Relaxed crystal structures

SrCoSi (P4/nmm), relaxed in r2SCAN+rVV10:
{"group": "P4/nmm", "origin": 2, "cell": {"a": 3.88, "c": 8.962}, "sites": [["Sr", "2c", 0.25, 0.25, 0.3017], ["Co", "2a", 0.75, 0.25, 0], ["Si", "2c", 0.25, 0.25, 0.8749]]}

CoNiB (Fmmm), relaxed in r2SCAN+rVV10:
{"group": "Fmmm", "cell": {"a": 4.183, "b": 7.074, "c": 6.912}, "sites": [["Co", "8i", 0, 0, 0.1686], ["Ni", "8h", 0, 0.3331, 0], ["B", "8f", 0.25, 0.25, 0.25]]}

ErCoGa (Pnma), relaxed in r2SCAN+rVV10:
{"group": "Pnma", "cell": {"a": 7.055, "b": 4.361, "c": 6.726}, "sites": [["Er", "4c", 0.0206, 0.25, 0.1946], ["Co", "4c", 0.3454, 0.25, 0.9307], ["Ga", "4c", 0.1952, 0.25, 0.605]]}

LuCoSn (Pnma), relaxed in r2SCAN+rVV10:
{"group": "Pnma", "cell": {"a": 7.065, "b": 4.511, "c": 7.348}, "sites": [["Lu", "4c", 0.0212, 0.25, 0.2139], ["Co", "4c", 0.34, 0.25, 0.9357], ["Sn", "4c", 0.2131, 0.25, 0.6026]]}

LuCoGa (Pnma), relaxed in r2SCAN+rVV10:
{"group": "Pnma", "cell": {"a": 6.929, "b": 4.31, "c": 6.753}, "sites": [["Lu", "4c", 0.0174, 0.25, 0.196], ["Co", "4c", 0.3422, 0.25, 0.9303], ["Ga", "4c", 0.1976, 0.25, 0.603]]}
